Relaxed surfaces of Pd8Ge2Sb (C2/m)

Miller indices refer to the conventional cell with roughly a = 14.4 Å, b = 4.1 Å, c = 6.3 Å, beta = 111.2°. A slab's termination, or an adsorbate's site, needn't be the most stable one. Unless it was free, the lattice is the bulk crystal's, which may come from another functional.

A (51-1) slab with H added as an adsorbate (8 Ge, 1 H, 32 Pd and 4 Sb atoms), relaxed in r2SCAN with the first 23 atoms held:
45
Lattice="7.4153 0 0 -0.2372 9.8676 0 0 0 22.5546" pbc="T T F"
Ge 0.248 3.146 6.067
Sb 2.08 7.428 6.223
Pd 1.636 1.015 6.301
Pd 4.723 6.692 6.287
Pd 5.267 3.879 6.394
Pd 3.958 9.342 6.546
Pd 0.103 5.637 6.615
Pd 6.302 1.242 6.726
Pd 7.068 8.436 6.758
Ge 3.849 1.911 6.918
Pd 2.368 3.945 6.927
Ge 5.531 5.582 8.254
Pd 7.097 3.448 8.547
Pd 2.927 6.191 8.511
Pd 2.08 8.898 8.496
Pd 5.135 8.019 8.782
Sb 7.336 0.098 8.884
Pd 2.079 1.855 8.896
Pd 4.753 0.819 9.013
Pd 4.248 3.618 9.05
Pd 0.164 6.428 9.339
Ge 1.761 4.301 9.569
Ge 3.222 7.988 10.485
Pd 4.815 5.86 10.703
Pd 0.477 1.612 11.043
Pd 0.726 8.681 11
Sb 5.303 2.329 11.149
Pd 3.144 0.56 11.161
Pd 7.264 4.274 11.263
Pd 2.061 6.1 11.543
Pd 5.296 8.84 11.5
Pd 2.915 3.388 11.584
Ge 6.855 6.716 11.782
Ge 1.332 0.518 13.135
Pd 2.555 8.336 13.146
Pd 6.287 1.166 13.307
Pd 5.326 3.855 13.323
Pd 4.837 6.666 13.414
Pd 0.965 2.965 13.551
Pd 7.101 8.412 13.657
Pd 3.526 1.413 13.757
Sb 2.879 4.857 13.838
Pd 0.257 5.642 13.789
Ge 4.682 9.146 13.966
H 6.956 4.008 14.142

A (51-1) slab with H added as an adsorbate (8 Ge, 1 H, 32 Pd and 4 Sb atoms), relaxed in r2SCAN with the first 23 atoms held:
45
Lattice="7.4153 0 0 -0.2372 9.8676 0 0 0 22.5546" pbc="T T F"
Ge 0.248 3.146 6.067
Sb 2.08 7.428 6.223
Pd 1.636 1.015 6.301
Pd 4.723 6.692 6.287
Pd 5.267 3.879 6.394
Pd 3.958 9.342 6.546
Pd 0.103 5.637 6.615
Pd 6.302 1.242 6.726
Pd 7.068 8.436 6.758
Ge 3.849 1.911 6.918
Pd 2.368 3.945 6.927
Ge 5.531 5.582 8.254
Pd 7.097 3.448 8.547
Pd 2.927 6.191 8.511
Pd 2.08 8.898 8.496
Pd 5.135 8.019 8.782
Sb 7.336 0.098 8.884
Pd 2.079 1.855 8.896
Pd 4.753 0.819 9.013
Pd 4.248 3.618 9.05
Pd 0.164 6.428 9.339
Ge 1.761 4.301 9.569
Ge 3.222 7.988 10.485
Pd 4.821 5.867 10.706
Pd 0.467 1.599 11.032
Pd 0.73 8.674 11.001
Pd 3.141 0.568 11.159
Sb 5.297 2.321 11.157
Pd 7.257 4.261 11.268
Pd 2.058 6.09 11.536
Pd 5.306 8.863 11.509
Pd 2.909 3.388 11.582
Ge 6.868 6.703 11.786
Ge 1.359 0.5 13.125
Pd 2.591 8.324 13.129
Pd 6.322 1.147 13.337
Pd 5.347 3.817 13.356
Pd 4.869 6.636 13.416
Pd 0.991 2.952 13.535
Pd 7.124 8.395 13.657
Pd 3.557 1.371 13.765
Sb 2.895 4.866 13.832
Pd 0.279 5.624 13.763
Ge 4.712 9.109 13.983
H 6.671 2.813 14.121

A (51-1) slab with H added as an adsorbate (8 Ge, 1 H, 32 Pd and 4 Sb atoms), relaxed in r2SCAN with the first 23 atoms held:
45
Lattice="7.4153 0 0 -0.2372 9.8676 0 0 0 22.5546" pbc="T T F"
Ge 0.248 3.146 6.067
Sb 2.08 7.428 6.223
Pd 1.636 1.015 6.301
Pd 4.723 6.692 6.287
Pd 5.267 3.879 6.394
Pd 3.958 9.342 6.546
Pd 0.103 5.637 6.615
Pd 6.302 1.242 6.726
Pd 7.068 8.436 6.758
Ge 3.849 1.911 6.918
Pd 2.368 3.945 6.927
Ge 5.531 5.582 8.254
Pd 7.097 3.448 8.547
Pd 2.927 6.191 8.511
Pd 2.08 8.898 8.496
Pd 5.135 8.019 8.782
Sb 7.336 0.098 8.884
Pd 2.079 1.855 8.896
Pd 4.753 0.819 9.013
Pd 4.248 3.618 9.05
Pd 0.164 6.428 9.339
Ge 1.761 4.301 9.569
Ge 3.222 7.988 10.485
Pd 4.811 5.858 10.71
Pd 0.755 8.683 10.996
Pd 0.477 1.596 11.059
Sb 5.325 2.332 11.142
Pd 3.175 0.596 11.189
Pd 7.241 4.261 11.282
Pd 2.041 6.095 11.532
Pd 5.325 8.849 11.495
Pd 2.924 3.405 11.559
Ge 6.876 6.71 11.775
Ge 1.395 0.51 13.139
Pd 2.641 8.33 13.113
Pd 6.351 1.178 13.369
Pd 5.298 3.812 13.366
Pd 4.915 6.613 13.422
Pd 1.086 2.952 13.519
Pd 7.163 8.398 13.645
Sb 2.875 4.927 13.822
Pd 0.239 5.586 13.759
Pd 3.633 1.296 13.869
Ge 4.775 9.075 13.984
H 5.195 2.27 14.283

A (51-1) slab with S added as an adsorbate (8 Ge, 32 Pd, 1 S and 4 Sb atoms), relaxed in r2SCAN with the first 23 atoms held:
45
Lattice="7.4153 0 0 -0.2372 9.8676 0 0 0 22.5546" pbc="T T F"
Ge 0.248 3.146 6.067
Sb 2.08 7.428 6.223
Pd 1.636 1.015 6.301
Pd 4.723 6.692 6.287
Pd 5.267 3.879 6.394
Pd 3.958 9.342 6.546
Pd 0.103 5.637 6.615
Pd 6.302 1.242 6.726
Pd 7.068 8.436 6.758
Ge 3.849 1.911 6.918
Pd 2.368 3.945 6.927
Ge 5.531 5.582 8.254
Pd 7.097 3.448 8.547
Pd 2.927 6.191 8.511
Pd 2.08 8.898 8.496
Pd 5.135 8.019 8.782
Sb 7.336 0.098 8.884
Pd 2.079 1.855 8.896
Pd 4.753 0.819 9.013
Pd 4.248 3.618 9.05
Pd 0.164 6.428 9.339
Ge 1.761 4.301 9.569
Ge 3.222 7.988 10.485
Pd 4.783 5.891 10.729
Pd 0.749 8.67 10.981
Pd 3.135 0.572 11.131
Pd 0.448 1.568 11.071
Sb 5.29 2.25 11.212
Pd 7.185 4.211 11.257
Pd 1.967 6.093 11.49
Pd 5.351 8.913 11.508
Pd 2.936 3.433 11.564
Ge 6.866 6.673 11.792
Ge 1.49 0.462 13.103
Pd 2.748 8.275 13.085
Pd 5.074 3.77 13.366
Pd 5.004 6.642 13.512
Pd 6.543 1.238 13.576
Pd -0.147 8.348 13.615
Pd 3.737 1.256 13.72
Pd 1.35 2.897 13.676
Sb 2.833 5.147 13.794
Pd 0.157 5.384 13.809
Ge 4.899 9.107 13.987
S 6.779 3.338 14.834

A (51-1) slab with S added as an adsorbate (8 Ge, 32 Pd, 1 S and 4 Sb atoms), relaxed in r2SCAN with the first 23 atoms held:
45
Lattice="7.4153 0 0 -0.2372 9.8676 0 0 0 22.5546" pbc="T T F"
Ge 0.248 3.146 6.067
Sb 2.08 7.428 6.223
Pd 1.636 1.015 6.301
Pd 4.723 6.692 6.287
Pd 5.267 3.879 6.394
Pd 3.958 9.342 6.546
Pd 0.103 5.637 6.615
Pd 6.302 1.242 6.726
Pd 7.068 8.436 6.758
Ge 3.849 1.911 6.918
Pd 2.368 3.945 6.927
Ge 5.531 5.582 8.254
Pd 7.097 3.448 8.547
Pd 2.927 6.191 8.511
Pd 2.08 8.898 8.496
Pd 5.135 8.019 8.782
Sb 7.336 0.098 8.884
Pd 2.079 1.855 8.896
Pd 4.753 0.819 9.013
Pd 4.248 3.618 9.05
Pd 0.164 6.428 9.339
Ge 1.761 4.301 9.569
Ge 3.222 7.988 10.485
Pd 4.797 5.882 10.741
Pd 0.482 1.632 11.039
Pd 0.744 8.697 11.005
Pd 3.161 0.548 11.159
Sb 5.306 2.277 11.169
Pd 7.177 4.276 11.297
Pd 2.907 3.345 11.544
Pd 2.032 6.062 11.469
Pd 5.297 8.755 11.554
Ge 6.878 6.734 11.761
Ge 1.408 0.491 13.11
Pd 2.693 8.25 13.093
Pd 6.366 1.085 13.311
Pd 5.256 3.681 13.425
Pd 1.016 2.934 13.528
Sb 2.899 4.878 13.718
Pd 5.028 6.569 13.661
Pd -0.189 8.39 13.678
Pd 3.61 1.282 13.779
Pd 0.405 5.672 13.764
Ge 4.785 9.067 14.036
S 6.109 5.051 15.121

A (51-1) slab (8 Ge, 32 Pd and 4 Sb atoms), relaxed in r2SCAN with the first 23 atoms held:
44
Lattice="7.4153 0 0 -0.2372 9.8676 0 0 0 22.5546" pbc="T T F"
Ge 0.248 3.146 6.067
Sb 2.08 7.428 6.223
Pd 1.636 1.015 6.301
Pd 4.723 6.692 6.287
Pd 5.267 3.879 6.394
Pd 3.958 9.342 6.546
Pd 0.103 5.637 6.615
Pd 6.302 1.242 6.726
Pd 7.068 8.436 6.758
Ge 3.849 1.911 6.918
Pd 2.368 3.945 6.927
Ge 5.531 5.582 8.254
Pd 7.097 3.448 8.547
Pd 2.927 6.191 8.511
Pd 2.08 8.898 8.496
Pd 5.135 8.019 8.782
Sb 7.336 0.098 8.884
Pd 2.079 1.855 8.896
Pd 4.753 0.819 9.013
Pd 4.248 3.618 9.05
Pd 0.164 6.428 9.339
Ge 1.761 4.301 9.569
Ge 3.222 7.988 10.485
Pd 4.822 5.865 10.707
Pd 0.466 1.604 11.039
Pd 0.732 8.672 11.003
Pd 3.14 0.567 11.155
Sb 5.299 2.326 11.168
Pd 7.26 4.271 11.269
Pd 5.308 8.841 11.497
Pd 2.896 3.382 11.556
Pd 2.067 6.093 11.551
Ge 6.866 6.708 11.796
Ge 1.365 0.509 13.139
Pd 2.604 8.346 13.127
Pd 6.333 1.179 13.326
Pd 5.334 3.851 13.298
Pd 4.866 6.653 13.426
Pd 1.016 2.947 13.51
Pd 3.582 1.417 13.742
Pd 7.122 8.405 13.663
Sb 2.905 4.84 13.833
Pd 0.264 5.596 13.76
Ge 4.722 9.153 13.97

A (51-1) slab (8 Ge, 32 Pd and 4 Sb atoms), relaxed in HSE06+D4 with the first 23 atoms held:
44
Lattice="7.4153 0 0 -0.2372 9.8676 0 0 0 22.5546" pbc="T T F"
Ge 0.248 3.146 6.067
Sb 2.08 7.428 6.223
Pd 1.636 1.015 6.301
Pd 4.723 6.692 6.287
Pd 5.267 3.879 6.394
Pd 3.958 9.342 6.546
Pd 0.103 5.637 6.615
Pd 6.302 1.242 6.726
Pd 7.068 8.436 6.758
Ge 3.849 1.911 6.918
Pd 2.368 3.945 6.927
Ge 5.531 5.582 8.254
Pd 7.097 3.448 8.547
Pd 2.927 6.191 8.511
Pd 2.08 8.898 8.496
Pd 5.135 8.019 8.782
Sb 7.336 0.098 8.884
Pd 2.079 1.855 8.896
Pd 4.753 0.819 9.013
Pd 4.248 3.618 9.05
Pd 0.164 6.428 9.339
Ge 1.761 4.301 9.569
Ge 3.222 7.988 10.485
Pd 4.836 5.852 10.682
Pd 0.435 1.606 10.982
Pd 0.743 8.678 10.961
Pd 3.157 0.553 11.15
Sb 5.299 2.338 11.111
Pd 7.25 4.281 11.226
Pd 5.335 8.903 11.391
Pd 2.891 3.354 11.497
Pd 2.073 6.083 11.451
Ge 6.876 6.714 11.744
Ge 1.356 0.525 13.033
Pd 2.548 8.307 13.096
Pd 5.31 3.897 13.187
Pd 6.308 1.217 13.254
Pd 4.852 6.698 13.332
Pd 1.01 2.964 13.443
Pd 7.086 8.461 13.571
Pd 3.534 1.443 13.712
Sb 2.911 4.865 13.69
Pd 0.317 5.654 13.695
Ge 4.671 9.192 13.787

A (51-1) slab with H added as an adsorbate (8 Ge, 1 H, 32 Pd and 4 Sb atoms), relaxed in HSE06+D4 with the first 23 atoms held:
45
Lattice="7.4153 0 0 -0.2372 9.8676 0 0 0 22.5546" pbc="T T F"
Ge 0.248 3.146 6.067
Sb 2.08 7.428 6.223
Pd 1.636 1.015 6.301
Pd 4.723 6.692 6.287
Pd 5.267 3.879 6.394
Pd 3.958 9.342 6.546
Pd 0.103 5.637 6.615
Pd 6.302 1.242 6.726
Pd 7.068 8.436 6.758
Ge 3.849 1.911 6.918
Pd 2.368 3.945 6.927
Ge 5.531 5.582 8.254
Pd 7.097 3.448 8.547
Pd 2.927 6.191 8.511
Pd 2.08 8.898 8.496
Pd 5.135 8.019 8.782
Sb 7.336 0.098 8.884
Pd 2.079 1.855 8.896
Pd 4.753 0.819 9.013
Pd 4.248 3.618 9.05
Pd 0.164 6.428 9.339
Ge 1.761 4.301 9.569
Ge 3.222 7.988 10.485
Pd 4.83 5.841 10.671
Pd 0.453 1.617 10.993
Pd 0.752 8.692 10.966
Sb 5.317 2.353 11.08
Pd 3.177 0.544 11.182
Pd 7.259 4.291 11.22
Pd 2.082 6.09 11.447
Pd 5.338 8.92 11.365
Pd 2.918 3.371 11.523
Ge 6.851 6.742 11.712
Ge 1.306 0.55 13.046
Pd 6.243 1.251 13.248
Pd 5.299 3.946 13.186
Pd 2.433 8.28 13.169
Pd 4.779 6.745 13.291
Pd 0.943 3.011 13.476
Pd 7.016 8.493 13.561
Pd 3.452 1.506 13.728
Sb 2.864 4.878 13.717
Pd 0.297 5.735 13.701
Ge 4.57 9.242 13.713
H 6.954 4.122 13.914

A (51-1) slab with S added as an adsorbate (8 Ge, 32 Pd, 1 S and 4 Sb atoms), relaxed in HSE06+D4 with the first 23 atoms held:
45
Lattice="7.4153 0 0 -0.2372 9.8676 0 0 0 22.5546" pbc="T T F"
Ge 0.248 3.146 6.067
Sb 2.08 7.428 6.223
Pd 1.636 1.015 6.301
Pd 4.723 6.692 6.287
Pd 5.267 3.879 6.394
Pd 3.958 9.342 6.546
Pd 0.103 5.637 6.615
Pd 6.302 1.242 6.726
Pd 7.068 8.436 6.758
Ge 3.849 1.911 6.918
Pd 2.368 3.945 6.927
Ge 5.531 5.582 8.254
Pd 7.097 3.448 8.547
Pd 2.927 6.191 8.511
Pd 2.08 8.898 8.496
Pd 5.135 8.019 8.782
Sb 7.336 0.098 8.884
Pd 2.079 1.855 8.896
Pd 4.753 0.819 9.013
Pd 4.248 3.618 9.05
Pd 0.164 6.428 9.339
Ge 1.761 4.301 9.569
Ge 3.222 7.988 10.485
Pd 4.789 5.9 10.717
Pd 0.773 8.684 10.947
Pd 0.436 1.583 11.007
Pd 3.161 0.571 11.125
Sb 5.301 2.255 11.15
Pd 7.164 4.218 11.226
Pd 1.961 6.091 11.422
Pd 5.383 8.964 11.423
Pd 2.937 3.418 11.508
Ge 6.878 6.684 11.743
Ge 1.478 0.48 13.004
Pd 2.727 8.245 13.056
Pd 5.074 3.775 13.276
Pd 6.535 1.268 13.49
Pd 5.011 6.646 13.469
Pd -0.163 8.383 13.543
Pd 1.348 2.898 13.629
Pd 3.704 1.254 13.711
Sb 2.846 5.126 13.663
Pd 0.186 5.403 13.752
Ge 4.882 9.134 13.841
S 6.778 3.368 14.708
